Relaxed structures: amorphous SiO2/HfO2 with an oxide layer of 75% Cs and 25% Ca

Each slab has the added oxide between SiO2 below and HfO2 above. Learned potentials melted, quenched and relaxed it. DFT then relaxed only its middle, for up to 12 steps.

A slab (Ca2Cs6Hf24O101Si24), relaxed in r2SCAN:
157
Lattice="10.5 0 0 0 10.5 0 0 0 30" pbc="T T F"
O 8.869 8.301 5.249
O 10.175 5.834 5.37
O 0.759 0.532 5.506
O 6.502 7.397 5.496
O 6.655 10.052 5.499
O 6.299 2.237 5.635
O 0.396 3.266 5.552
O 8.28 4 5.65
O 0.887 8.255 5.811
Si 10.03 7.358 5.937
Si 7.415 8.677 5.893
Si 9.808 4.388 6.045
O 5.803 4.938 6.048
Si 6.811 3.659 6.242
Si 0.844 1.93 6.357
Si 6.358 0.833 6.48
Si 0.954 9.727 6.492
Si 6.037 6.415 6.691
O 2.39 1.992 6.92
O 4.859 0.7 7.196
O 2.43 9.941 7.16
O 4.779 7.23 7.333
O 7.738 0.859 7.379
O 9.678 7.114 7.5
O 7.6 8.695 7.536
O 10.159 9.803 7.514
Si 3.263 0.778 7.63
O 10.222 1.77 7.557
O 9.866 4.404 7.659
O 6.827 3.411 7.838
O 7.197 6.24 7.85
Si 9.21 0.554 8.026
Si 8.287 7.394 8.268
O 2.878 5.903 8.4
O 4.265 3.652 8.657
Si 3.914 7.117 8.676
Si 5.817 3.407 9.071
O 1.561 3.895 9.116
Si 10.444 4.043 9.101
O 3.154 1.009 9.23
Si 3.02 4.521 9.226
O 3.043 8.336 9.28
O 8.95 0.32 9.605
O 5.999 1.984 9.795
O 8.531 7.58 9.835
O 10.071 2.69 9.928
O 4.964 6.801 9.923
O 6.157 4.574 10.11
O 9.801 5.166 10.075
O 0.648 8.077 10.385
Si 2.913 0.867 10.821
O 3.541 4.78 10.763
Si 2.246 8.358 10.75
Si 5.032 5.484 10.865
Si 9.676 7.856 10.974
Si 8.716 0.226 11.208
O 2.247 9.961 11.177
Si 5.902 1.604 11.359
O 1.803 1.974 11.382
Si 0.225 2.427 11.388
O 7.146 0.546 11.581
O 4.383 0.987 11.574
Si 9.482 5.051 11.675
O 9.117 9.223 11.675
O 2.828 7.488 11.908
O 9.756 1.249 11.978
O 9.678 6.629 12.078
O 0.063 3.869 12.193
O 8.05 4.549 12.158
O 6.049 2.852 12.346
O 5.577 5.506 12.386
Cs 6.036 8.597 12.939
Si 6.628 4.287 12.963
Cs 2.293 5.336 13.903
Cs 0.725 9.791 14.092
O 8.223 9.712 14.409
O 6.684 4.251 14.509
Cs 8.475 2.218 15.922
O 9.63 7.336 15.874
Cs 4.332 1.847 16.056
Cs 5.459 6.489 16.124
Hf 8.47 8.886 16.089
O 3.114 4.528 16.534
O 9.937 9.966 16.855
Ca 0.954 7.821 17.047
O 2.677 9.271 17.019
O 6.698 9.194 17.061
Hf 2.885 4.519 18.427
O 4.846 3.208 18.503
O 1.166 3.456 18.51
O 1.447 6.138 18.519
O 8.127 0.829 18.628
O 7.936 3.427 18.591
O 7.751 6.033 18.622
O 4.667 0.356 18.715
O 1.204 0.826 18.693
O 4.662 5.831 18.722
Ca 9.839 4.745 18.777
Hf 2.749 9.972 18.825
Hf 6.588 9.951 18.914
Hf 9.925 10.257 18.875
Hf 6.334 4.488 19.139
O 0.782 8.762 19.17
O 8.505 8.848 19.285
O 3.127 8.347 19.971
O 6.119 8.311 19.966
Hf 4.626 1.942 20.205
Hf 1.194 2.254 20.188
O 3.001 3.203 20.249
Hf 1.312 7.135 20.246
Hf 7.974 7.163 20.185
Hf 8.171 2.158 20.252
Hf 4.588 7.034 20.307
O 9.883 3.226 20.451
O 6.351 3.181 20.636
O 9.892 6.346 20.56
O 6.44 0.645 20.677
O 2.905 0.689 20.696
O 9.859 0.683 20.692
O 2.87 5.906 20.775
O 6.361 5.864 20.775
O 1.131 1.859 22.37
O 4.635 1.854 22.37
O 8.139 1.858 22.374
O 1.135 7.109 22.383
O 4.637 7.104 22.379
O 8.142 7.107 22.378
O 1.138 4.582 22.578
O 4.634 4.578 22.568
O 8.139 4.581 22.573
O 1.139 9.829 22.57
O 4.64 9.827 22.564
O 8.143 9.83 22.568
Hf 2.889 0.444 22.85
Hf 6.391 0.445 22.853
Hf 9.89 0.449 22.856
Hf 2.887 5.696 22.866
Hf 6.387 5.695 22.859
Hf 9.889 5.698 22.867
Hf 1.136 3.107 23.96
Hf 4.635 3.107 23.956
Hf 8.137 3.109 23.96
Hf 1.139 8.363 23.965
Hf 4.64 8.361 23.96
Hf 8.142 8.361 23.961
O 2.885 1.813 24.321
O 6.386 1.814 24.326
O 9.887 1.816 24.331
O 2.889 7.068 24.337
O 6.392 7.065 24.331
O 9.888 7.068 24.34
O 2.889 4.255 24.393
O 6.383 4.255 24.383
O 9.886 4.258 24.392
O 2.892 9.51 24.384
O 6.39 9.507 24.382
O 9.89 9.512 24.388

A slab (Ca2Cs6Hf24O101Si24), relaxed in r2SCAN:
157
Lattice="10.5 0 0 0 10.5 0 0 0 30" pbc="T T F"
O 4.819 0.511 5.323
O 2.461 5.691 5.487
O 5.513 8.206 5.475
O 7.657 6.452 5.628
O 1.726 8.403 5.59
O 7.354 10.024 5.591
O 10.147 10.12 5.563
O 2.208 0.648 5.651
O 3.628 3.132 5.677
O 5.112 5.533 5.664
O 10.402 6.494 5.857
Si 5.764 9.775 5.918
Si 3.611 1.467 6
Si 3.704 4.766 6.09
Si 6.106 6.777 6.067
Si 1.471 6.856 6.125
Si 1.202 9.896 6.07
Si 8.765 9.824 6.408
Si 8.962 6.721 6.599
O 8.879 8.307 7.004
O 5.441 9.821 7.525
O 8.666 0.412 7.597
O 3.866 1.414 7.6
O 8.414 3.063 7.745
O 3.632 4.993 7.71
O 1.766 6.825 7.734
O 6.324 6.992 7.672
O 1.096 9.805 7.674
O 8.94 5.704 7.878
Si 5.03 0.634 8.417
Si 7.987 1.631 8.394
O 6.371 1.542 8.467
Si 3.048 6.274 8.555
Si 8.961 4.293 8.675
O 4.09 7.516 8.753
O 0.04 3.918 9.036
Si 5.624 7.138 9.09
O 0.611 1.345 9.239
Si 0.79 10.204 9.221
O 5.59 5.61 9.515
O 7.823 4.308 9.82
O 4.581 0.367 9.93
O 10.125 9.389 9.893
O 8.366 1.52 9.991
Si 0.703 2.751 10
O 2.913 5.532 10.042
O 2.171 9.884 9.989
O 2.262 3.069 10.323
O 6.456 7.825 10.318
Si 6.323 4.524 10.389
O 5.019 3.545 10.513
Si 3.437 4.11 10.771
Si 3.44 10.173 10.891
Ca 8.311 9.625 10.955
O 10.244 2.784 11.335
O 4.089 8.771 11.326
Si 8.782 2.03 11.535
O 6.778 5.454 11.751
Si 6.738 7.194 11.877
Cs 0.642 6.555 11.984
O 7.605 3.075 12.058
O 2.993 0.472 12.246
O 8.124 7.799 12.274
O 8.86 0.729 12.416
O 3.458 4.252 12.367
O 5.5 7.362 12.883
Si 4.204 8.402 12.927
Si 7.261 4.341 13.066
O 4.564 2.005 13.544
O 2.829 7.901 13.477
O 4.825 9.782 13.619
Si 3.816 0.578 13.72
Si 4.245 3.612 13.718
O 5.801 4.175 13.705
O 8.434 4.867 13.918
Cs 0.414 9.817 14.259
O 3.348 3.973 14.932
O 2.937 0.461 15.053
Cs 0.516 3.451 15.215
Cs 7.393 7.05 15.825
Cs 7.309 2.541 15.945
Cs 3.255 6.932 16.198
O 5.554 5.08 16.895
O 4.855 1.807 17.058
Hf 3.382 0.493 17.209
Ca 3.397 3.755 17.206
O 1.454 4.921 17.321
O 1.839 1.919 17.433
O 4.457 9.287 17.418
O 9.631 7.079 18.532
O 1.794 10.103 18.519
O 9.694 10.498 18.52
O 7.189 3.443 18.679
O 6.888 7.162 18.651
O 1.655 7.296 18.667
O 10.078 3.485 18.774
Hf 5.801 5.196 18.791
O 6.703 10.487 18.768
Hf 0.41 1.647 18.929
Hf 0.468 5.445 18.902
Hf 5.652 2.001 19.035
Hf 5.536 8.697 19.04
Hf 0.221 8.748 19.059
O 4.571 3.661 19.211
O 4.409 6.637 19.162
O 4.033 0.849 19.257
Hf 8.127 0.022 20.232
Hf 8.193 7.006 20.245
Hf 8.428 3.549 20.287
Hf 2.833 7.073 20.267
O 9.28 1.697 20.387
O 9.382 5.334 20.392
O 4.039 8.837 20.374
Hf 2.734 10.406 20.351
O 1.65 5.434 20.549
O 9.294 8.79 20.469
O 1.476 1.515 20.587
O 6.736 1.744 20.742
O 6.876 5.291 20.668
O 1.456 8.749 20.745
O 6.795 8.752 20.738
O 2.725 0.019 22.373
O 7.98 0.016 22.391
O 2.723 3.506 22.372
O 7.976 3.506 22.39
O 2.719 7.005 22.372
O 7.971 7.01 22.39
O 0.197 0.008 22.578
O 5.451 0.011 22.582
O 0.194 3.506 22.577
O 5.45 3.508 22.583
O 0.191 7.005 22.573
O 5.445 7.01 22.576
Hf 1.311 1.758 22.859
Hf 6.565 1.759 22.876
Hf 1.307 5.256 22.856
Hf 6.561 5.259 22.872
Hf 1.306 8.757 22.855
Hf 6.56 8.759 22.873
Hf 3.973 0.011 23.961
Hf 9.23 0.006 23.973
Hf 3.97 3.508 23.963
Hf 9.228 3.504 23.973
Hf 3.969 7.008 23.961
Hf 9.225 7.004 23.972
O 2.68 1.763 24.334
O 2.676 5.259 24.329
O 7.93 5.257 24.346
O 2.677 8.76 24.324
O 7.931 8.759 24.347
O 5.12 1.758 24.395
O 7.934 1.759 24.352
O 10.377 1.755 24.393
O 5.116 5.261 24.39
O 10.373 5.255 24.391
O 5.115 8.759 24.392
O 10.373 8.753 24.388

A slab (Ca2Cs6Hf24O101Si24), relaxed in r2SCAN:
157
Lattice="10.5 0 0 0 10.5 0 0 0 30" pbc="T T F"
O 3.032 5.545 5.227
O 3.666 2.724 5.304
O 1.016 7.548 5.262
O 8.821 7.913 5.529
O 10.329 9.98 5.453
O 4.324 0.111 5.689
O 6.169 8.656 5.652
O 1.853 0.997 5.835
O 9.912 2.078 5.949
O 6.963 6.157 5.892
Si 2.386 6.914 5.909
O 3.54 8.05 5.89
Si 10.304 8.427 5.931
Si 3.625 4.202 5.994
Si 3.38 1.358 6.156
Si 7.364 7.682 6.196
Si 4.714 9.126 6.233
Si 0.332 0.782 6.271
O 7.902 3.769 6.38
O 5.187 4.408 6.361
O 10.488 4.592 6.672
Si 6.7 4.818 6.738
Si 9.413 3.357 6.816
O 2.556 3.998 7.217
O 1.871 6.428 7.393
Si 1.29 4.928 7.629
O 10.494 8.426 7.561
O 3.558 1.579 7.763
O 7.48 7.823 7.795
O 4.841 9.188 7.835
O 0.295 0.471 7.874
O 6.757 5.049 8.35
O 9.469 2.91 8.377
Si 10.331 9.633 8.65
O 4.723 3.605 8.977
O 8.767 9.805 9.006
Si 4.081 2.1 9.186
O 0.813 4.578 9.158
Si 7.803 8.518 9.189
Si 5.08 9.72 9.345
O 5.096 0.847 9.577
Si 5.795 4.657 9.605
Si 10.289 3.372 9.694
O 6.523 9.184 9.875
O 0.559 9.147 9.986
O 8.501 7.378 10.12
O 2.946 2.409 10.251
O 4.088 8.869 10.261
O 0.551 2.152 10.38
O 5.367 6.072 10.372
O 2.604 0.052 10.83
O 6.404 3.771 10.827
O 9.285 3.926 10.839
Si 1.833 1.432 11.158
Si 0.585 9.332 11.608
Si 8.617 7.312 11.738
Si 3.435 9.311 11.705
Cs 2.231 5.381 11.752
Si 5.532 6.742 11.912
O 0.508 0.378 12.06
O 7.037 7.394 12.219
O 9.719 8.476 12.151
O 1.957 8.588 12.184
Si 6.104 3.82 12.42
Si 9.136 4.281 12.429
O 9.165 5.937 12.384
O 4.389 7.768 12.388
Cs 8.104 0.596 12.575
O 2.423 2.076 12.598
O 5.45 5.295 12.804
O 4.142 10.448 12.784
O 5.14 2.578 12.898
O 7.637 3.775 13.012
Si 3.829 1.527 13.296
O 10.262 3.759 13.4
Ca 0.848 2.008 14.497
O 3.484 1.566 14.839
O 10.024 0.371 14.868
Cs 1.819 9.1 15.18
Cs 8.795 4.813 15.86
Cs 4.659 5.279 16.11
Cs 5.436 10.404 16.108
Ca 9.07 0.93 16.646
O 7.298 2.344 16.844
O 0.219 2.613 16.807
O 3.622 7.753 17.016
O 6.277 6.481 18.46
O 5.294 1.394 18.646
O 1.887 9.462 18.642
O 8.94 9.451 18.601
O 2.139 1.621 18.707
Hf 7.202 2.693 18.721
Hf 0.342 2.805 18.708
O 5.455 3.95 18.71
O 2.178 4.119 18.705
O 8.939 4.107 18.663
O 9.093 1.628 18.762
Hf 3.573 8.117 18.845
O 5.527 9.064 18.893
Hf 0.201 8.38 19.026
O 9.254 6.918 19.11
Hf 3.801 2.711 19.186
O 1.555 6.952 19.29
Hf 7.348 7.946 19.253
O 3.933 6.49 20.019
Hf 5.658 5.411 20.138
Hf 5.474 0.116 20.253
Hf 2.042 0.302 20.279
Hf 8.966 0.322 20.282
O 7.188 1.31 20.331
Hf 2.179 5.331 20.263
Hf 8.898 5.264 20.27
O 0.302 1.348 20.461
O 0.282 4.399 20.634
O 3.772 1.38 20.681
O 7.266 4.055 20.682
O 7.27 6.627 20.747
O 0.191 9.253 20.742
O 3.664 9.365 20.697
O 3.815 4.071 20.763
O 7.317 9.352 20.765
O 2.013 0.013 22.405
O 5.52 0.015 22.399
O 9.023 0.009 22.409
O 2.01 5.26 22.405
O 5.519 5.26 22.401
O 9.015 5.259 22.405
O 2.014 2.736 22.593
O 5.516 2.739 22.594
O 9.014 2.731 22.594
O 2.018 7.988 22.596
O 5.522 7.99 22.584
O 9.024 7.985 22.596
Hf 0.263 3.855 22.887
Hf 3.764 3.856 22.887
Hf 7.268 3.856 22.888
Hf 0.27 9.108 22.894
Hf 3.771 9.107 22.883
Hf 7.274 9.108 22.883
Hf 2.016 1.271 23.985
Hf 5.518 1.273 23.983
Hf 9.016 1.271 23.989
Hf 2.015 6.522 23.985
Hf 5.517 6.525 23.978
Hf 9.017 6.52 23.986
O 0.264 2.423 24.414
O 3.765 2.424 24.413
O 7.266 2.425 24.418
O 0.265 5.231 24.357
O 3.765 5.235 24.351
O 7.268 5.234 24.357
O 0.268 7.673 24.421
O 3.771 7.674 24.408
O 7.266 7.675 24.408
O 0.271 10.482 24.366
O 3.772 10.483 24.35
O 7.268 10.484 24.352

A slab (Ca2Cs6Hf24O101Si24), relaxed in r2SCAN:
157
Lattice="10.5 0 0 0 10.5 0 0 0 30" pbc="T T F"
O 9.397 2.346 5.216
O 0.727 4.237 5.25
O 8.346 4.826 5.223
Si 9.644 3.925 5.618
O 1.41 1.772 5.686
O 10.32 10.194 5.707
O 6.551 6.678 5.83
O 3.377 3.662 5.894
Si 10.37 1.303 6.002
Si 1.814 3.294 6.096
O 2.364 9.515 6.211
Si 7.235 5.285 6.34
O 4.699 8.564 6.435
O 6.019 4.172 6.485
Si 0.819 9.331 6.662
O 4.219 6.012 6.755
Si 5.361 7.169 6.822
Si 4.443 4.417 6.878
O 0.429 7.787 6.99
O 9.6 4.135 7.205
Si 3.451 9.07 7.339
O 9.992 1.498 7.584
O 1.483 3.366 7.694
O 7.773 5.666 7.849
O 2.749 7.837 8.177
O 0.869 9.965 8.162
Si 0.24 4.218 8.324
Si 1.226 7.245 8.339
O 5.928 7.349 8.35
O 4.053 10.207 8.342
O 4.112 3.984 8.402
O 0.948 5.666 8.435
Si 10.428 0.563 8.837
Si 7.231 6.67 8.985
O 8.098 7.967 9.428
O 6.51 10.171 9.595
O 9.153 10.403 9.621
O 10.454 3.674 9.767
O 0.584 7.748 9.757
Si 4.872 10.095 9.765
O 0.734 1.286 10.041
Si 3.973 4.066 10.039
O 6.883 5.62 10.12
Si 7.893 9.449 10.072
O 2.619 3.184 10.469
Si 1.057 2.797 10.589
O 4.636 8.696 10.571
O 4.252 0.762 10.681
O 5.411 3.6 10.723
O 3.685 5.524 10.673
Si 6.78 4.377 11.133
O 8.109 3.401 11.273
Si 0.286 7.267 11.309
O 9.354 6.38 11.384
O 1.383 6.138 11.704
O 8.048 9.331 11.694
O 0.381 3.031 12.05
Si 2.94 5.927 12.109
Ca 10.349 0.136 12.189
Si 3.663 0.807 12.228
Si 4.617 8.488 12.182
O 0.273 8.507 12.296
O 2.051 0.844 12.406
Si 9.248 3.183 12.484
O 6.948 5.251 12.517
O 3.545 7.375 12.578
Si 8.474 5.897 12.662
O 6.054 8.083 12.787
O 4.201 9.879 12.901
O 4.28 2.017 13.035
Si 7.547 8.656 13.157
O 9.027 1.833 13.26
O 3.109 4.911 13.294
O 9.253 4.608 13.35
O 8.298 7.211 13.582
Ca 2.369 2.911 13.654
O 7.728 9.649 14.341
Cs 6.291 1.62 14.787
Cs 2.328 9.585 15.157
Cs 5.805 5.916 15.566
O 2.309 1.96 15.676
Cs 10.229 6.611 15.831
Cs 9.605 2.55 16.137
O 8.246 4.836 17.031
O 1.23 4.303 17.191
Hf 2.624 2.892 17.314
O 4.263 3.962 17.333
Cs 8.062 9.748 17.342
O 5.817 8.425 18.501
O 5.966 0.84 18.619
O 10.26 1.115 18.641
O 2.832 1.199 18.618
O 10.37 8.841 18.576
O 9.866 6.324 18.746
O 2.869 6.287 18.789
O 2.837 9.064 18.759
Hf 8.262 4.946 18.92
O 6.293 5.736 18.936
Hf 1.043 5.186 19.013
Hf 4.445 4.932 19.141
Hf 4.663 9.865 19.125
Hf 1.137 10.157 19.211
O 7.825 3.034 19.48
O 2.492 3.771 19.486
O 10.141 3.919 19.707
Hf 6.402 1.87 20.235
Hf 9.677 2.066 20.246
O 4.862 3.267 20.216
O 8.028 8.583 20.202
Hf 6.393 7.434 20.264
Hf 9.795 7.715 20.282
Hf 3.058 2.138 20.434
Hf 2.834 7.599 20.404
O 4.636 8.656 20.716
O 4.56 0.772 20.806
O 1.156 1.151 20.794
O 4.489 6.134 20.833
O 8.127 6.125 20.783
O 1.153 6.244 20.805
O 1.124 8.849 20.764
O 8.105 0.908 20.856
O 2.856 2.087 22.466
O 6.356 2.089 22.467
O 9.85 2.091 22.469
O 2.855 7.339 22.479
O 6.357 7.341 22.48
O 9.848 7.342 22.481
O 2.858 4.814 22.67
O 6.359 4.814 22.672
O 9.858 4.816 22.674
O 2.857 10.06 22.664
O 6.358 10.061 22.667
O 9.857 10.063 22.667
Hf 1.107 0.676 22.95
Hf 4.609 0.675 22.95
Hf 8.107 0.679 22.953
Hf 1.108 5.928 22.964
Hf 4.61 5.927 22.963
Hf 8.107 5.932 22.967
Hf 2.858 3.338 24.053
Hf 6.359 3.338 24.055
Hf 9.858 3.34 24.056
Hf 2.857 8.594 24.059
Hf 6.358 8.593 24.061
Hf 9.856 8.595 24.062
O 1.107 2.046 24.421
O 4.607 2.045 24.422
O 8.106 2.046 24.427
O 1.105 7.299 24.434
O 4.606 7.298 24.436
O 8.105 7.299 24.442
O 1.111 4.486 24.487
O 4.608 4.485 24.485
O 8.109 4.487 24.488
O 1.109 9.741 24.481
O 4.606 9.741 24.482
O 8.108 9.742 24.484

A slab (Ca2Cs6Hf24O101Si24), relaxed in r2SCAN:
157
Lattice="10.5 0 0 0 10.5 0 0 0 30" pbc="T T F"
O 9.19 0.723 5.244
O 6.332 1.3 5.223
O 3.861 0.31 5.387
O 1.359 10.039 5.47
O 3.289 8.157 5.65
O 3.444 5.372 5.803
Si 7.74 1.018 5.997
Si 2.856 9.693 6.032
Si 10.483 0.13 6.115
Si 4.929 1.329 6.077
O 4.402 2.863 6.157
Si 3.821 6.833 6.429
O 5.456 6.79 6.446
O 7.414 4.981 6.716
O 1.947 3.514 6.802
Si 3.469 4.04 6.752
O 8.003 7.577 6.812
O 7.447 10.14 6.779
O 0.426 1.409 6.985
O 7.867 2.301 6.984
O 9.841 3.925 6.95
O 9.927 9.384 6.988
Si 6.879 6.454 7.141
Si 0.567 2.962 7.376
Si 8.284 3.799 7.412
Si 8.409 9.022 7.417
O 5.157 0.792 7.61
O 3.045 9.826 7.663
O 3.082 6.84 7.907
O 3.98 4.497 8.257
O 5.314 8.679 8.431
Si 4.472 10.071 8.436
O 6.716 6.516 8.76
O 0.556 2.949 8.994
O 8.104 3.951 9.004
O 8.279 9.181 9.009
Si 3.556 5.857 9.114
Cs 9.664 6.23 9.408
Si 5.911 7.643 9.589
Cs 0.873 9.468 9.809
O 4.237 0.202 9.919
O 5.519 2.623 9.898
O 2.275 5.575 10.011
O 4.609 6.716 10.04
Si 7.125 3.19 10.22
O 2.667 2.214 10.33
O 7.97 1.788 10.412
Si 4.264 1.768 10.507
Si 1.086 2.684 10.514
O 6.622 8.225 10.938
O 0.035 1.582 11.187
O 8.929 10.011 11.346
O 7.172 4.203 11.383
Si 8.954 1.14 11.5
O 0.98 3.987 11.452
Si 1.844 5.387 11.605
O 0.75 6.649 11.745
Si 7.897 8.841 11.822
O 4.48 1.684 12.099
O 8.857 7.58 12.215
O 2.988 5.476 12.642
O 8.354 1.374 13.003
Si 10.211 7.014 12.966
O 7.181 9.478 13.144
Cs 3.765 8.165 13.232
Cs 5.864 5.358 13.294
Si 4.418 1.509 13.688
O 9.926 5.631 13.748
Si 7.432 0.401 13.976
O 3.173 0.494 14.034
O 0.423 8.074 13.96
O 5.878 0.975 14.147
O 4.141 2.881 14.51
O 1.639 3.731 14.945
O 8.022 0.248 15.428
Si 2.292 0.288 15.445
Hf 0.425 5.221 15.398
O 0.692 10.495 15.425
Si 2.948 3.141 15.65
O 5.048 6.701 15.86
Hf 0.877 8.412 15.916
O 2.757 9.315 15.983
O 1.922 6.581 16.06
O 9.856 6.936 16.249
O 2.667 1.637 16.262
Cs 6.455 3.616 16.474
O 9.838 4.108 16.565
O 3.499 4.172 16.743
Cs 5.604 9.594 16.853
Hf 3.755 6.193 17.044
Ca 9.513 0.517 17.064
O 0.111 9.011 17.82
Hf 9.303 7.016 18.119
O 0.282 1.89 18.312
O 8.06 2.236 18.359
Hf 9.57 3.595 18.43
O 3.77 7.702 18.436
O 7.804 8.269 18.385
O 4.415 2.092 18.736
O 8.642 5.339 18.795
O 4.895 5.323 18.893
O 0.67 6.864 18.996
O 0.649 4.071 19.64
Hf 0.668 8.921 19.791
Hf 4.367 3.553 19.882
O 1.761 0.041 19.971
O 6.443 0.003 20.003
O 9.14 10.444 19.977
Hf 4.265 6.869 20.107
Ca 4.095 0.423 20.231
Hf 7.704 1.561 20.191
Hf 0.862 1.86 20.168
Hf 7.676 8.93 20.202
O 2.997 5.229 20.474
Hf 1.156 5.727 20.524
O 9.453 2.573 20.743
O 2.33 7.825 20.749
O 5.93 7.897 20.736
O 9.535 7.989 20.703
O 2.663 2.581 20.76
O 6.076 2.818 20.758
O 0.76 1.337 22.392
O 4.256 1.338 22.393
O 7.759 1.338 22.393
O 0.76 6.588 22.396
O 4.257 6.587 22.397
O 7.756 6.589 22.396
O 0.757 3.859 22.584
O 4.258 3.86 22.589
O 7.758 3.86 22.587
O 0.757 9.109 22.587
O 4.261 9.112 22.586
O 7.757 9.109 22.59
Hf 2.507 2.742 22.877
Hf 6.007 2.743 22.877
Hf 9.508 2.742 22.877
Hf 2.509 7.992 22.88
Hf 6.006 7.991 22.883
Hf 9.508 7.992 22.881
Hf 0.758 0.076 23.973
Hf 4.259 0.076 23.974
Hf 7.758 0.075 23.976
Hf 0.758 5.325 23.975
Hf 4.257 5.326 23.978
Hf 7.758 5.326 23.976
O 2.506 1.366 24.35
O 6.009 1.36 24.344
O 9.508 1.362 24.346
O 9.508 6.613 24.35
O 2.505 4.174 24.404
O 6.009 4.17 24.406
O 9.508 4.172 24.404
O 2.507 6.616 24.352
O 6.005 6.611 24.352
O 2.509 9.426 24.403
O 6.007 9.42 24.411
O 9.508 9.422 24.407

A slab (Ca2Cs6Hf24O101Si24), relaxed in r2SCAN:
157
Lattice="10.5 0 0 0 10.5 0 0 0 30" pbc="T T F"
O 3.067 4.83 5.264
O 4.667 7.1 5.332
O 5.625 4.54 5.384
O 2.52 8.545 5.459
O 5.421 1.825 5.645
O 1.335 2.779 5.674
O 0.708 10.421 5.716
Si 4.436 5.567 5.778
O 0.04 7.7 5.794
O 4.965 9.688 5.777
O 9.241 5.176 5.904
O 7.597 3.036 6.143
Si 4.02 8.399 6.068
O 3.071 0.876 6.165
Si 5.995 3.208 6.249
Si 1.106 8.886 6.176
Si 1.522 1.25 6.279
Si 2.011 4.146 6.306
Si 4.64 0.647 6.41
Si 10.241 6.297 6.572
O 1.077 5.396 6.76
Si 8.636 4.002 6.874
O 4.352 5.691 7.399
O 9.753 3.099 7.615
O 2.792 3.655 7.659
O 3.855 8.33 7.698
O 1.115 1.322 7.824
O 5.402 3.393 7.773
O 1.316 8.785 7.803
O 5.012 0.699 7.995
O 7.817 4.798 8.03
O 9.558 6.74 7.991
Si 4.153 4.334 8.258
Si 10.461 2.067 8.633
Si 2.661 8.774 8.72
Si 8.626 5.834 8.96
O 9.255 1.069 9.133
O 2.884 10.281 9.24
Si 4.038 0.887 9.31
O 3.279 2.273 9.645
O 4.308 4.669 9.787
O 9.479 4.801 9.862
O 7.239 9.915 9.851
O 0.724 2.452 10.03
O 1.546 4.809 9.974
O 8.051 6.913 10.042
O 9.695 9.043 9.958
O 2.669 7.899 10.09
Si 8.79 10.372 10.092
Si 2.113 3.296 10.311
O 5.011 0.54 10.568
O 5.13 8.379 10.739
Si 9.246 7.743 10.836
Si 0.213 5.179 10.906
Si 5.961 9.752 10.855
O 0.035 6.82 11.063
Si 3.731 7.721 11.337
Si 4.232 4.652 11.44
O 8.884 0.295 11.688
Cs 7.964 3.068 11.738
O 2.902 3.639 11.703
O 3.83 6.186 11.752
O 5.491 4.136 12.187
O 0.036 4.4 12.242
O 8.639 8.292 12.258
O 6.526 9.917 12.376
O 3.373 8.46 12.743
Si 8.11 9.776 12.758
Cs 4.29 1.668 13.172
Cs 1.072 10.42 13.849
Cs 7.624 5.978 14.086
O 8.417 10.118 14.264
Si 3.855 8.236 14.369
O 5.228 7.418 14.644
O 3.83 9.764 14.869
Cs 0.501 3.854 15.013
O 2.856 7.28 15.255
O 5.837 1.568 15.409
O 5.665 4.807 15.963
Hf 7.548 0.341 16.061
O 2.401 1.016 16.192
O 8.163 2.31 16.246
Hf 4.471 6.319 16.305
O 9.242 5.553 16.418
Hf 4.451 0.47 16.45
O 5.996 9.692 16.626
Hf 6.339 3.089 16.778
Cs 0.523 8.37 16.896
O 4.374 2.512 17.242
O 8.596 10.068 17.437
O 1.058 3.336 17.753
O 5.191 7.26 17.813
O 3.213 5.691 17.918
Hf 2.085 1.651 18.013
Si 9.121 5.436 17.98
O 6.54 1.445 18.101
O 3.802 0.392 18.489
O 0.497 0.625 18.484
Ca 7.008 8.651 18.478
Ca 8.903 1.753 18.555
O 7.92 6.415 18.616
O 0.162 5.819 18.654
O 8.684 4.061 18.77
O 6.086 3.862 19.017
Hf 1.991 4.588 18.956
Hf 5.002 2.2 19.267
O 3.054 2.984 19.459
Hf 4.171 6.99 19.568
O 10.143 8.539 19.721
O 2.631 8.324 19.795
O 5.252 8.593 19.995
Hf 7.317 5.091 20.128
Hf 3.82 9.925 20.346
Hf 0.253 10.32 20.309
Hf 0.284 6.873 20.386
O 2.113 5.883 20.573
O 5.602 5.994 20.649
O 2.098 0.546 20.75
O 5.275 0.891 20.72
O 9.208 0.872 20.684
O 9.091 6 20.843
O 0.336 4.639 22.412
O 3.833 4.637 22.413
O 7.333 4.638 22.412
O 0.335 9.889 22.41
O 3.833 9.888 22.411
O 7.335 9.889 22.409
O 0.336 1.916 22.605
O 3.835 1.915 22.606
O 7.335 1.915 22.604
O 0.336 7.166 22.606
O 3.835 7.164 22.608
O 7.336 7.165 22.605
Hf 2.085 0.802 22.895
Hf 5.584 0.802 22.894
Hf 9.085 0.803 22.893
Hf 2.084 6.051 22.897
Hf 5.585 6.051 22.897
Hf 9.086 6.052 22.896
Hf 0.336 3.387 23.995
Hf 3.835 3.387 23.996
Hf 7.335 3.387 23.995
Hf 0.335 8.639 23.995
Hf 3.836 8.638 23.996
Hf 7.336 8.638 23.992
O 2.086 2.24 24.419
O 5.585 2.242 24.419
O 9.085 2.24 24.418
O 2.082 4.682 24.372
O 5.585 4.683 24.371
O 9.085 4.681 24.368
O 2.085 7.491 24.421
O 5.587 7.493 24.419
O 9.085 7.491 24.42
O 2.083 9.933 24.369
O 5.586 9.933 24.368
O 9.083 9.932 24.366
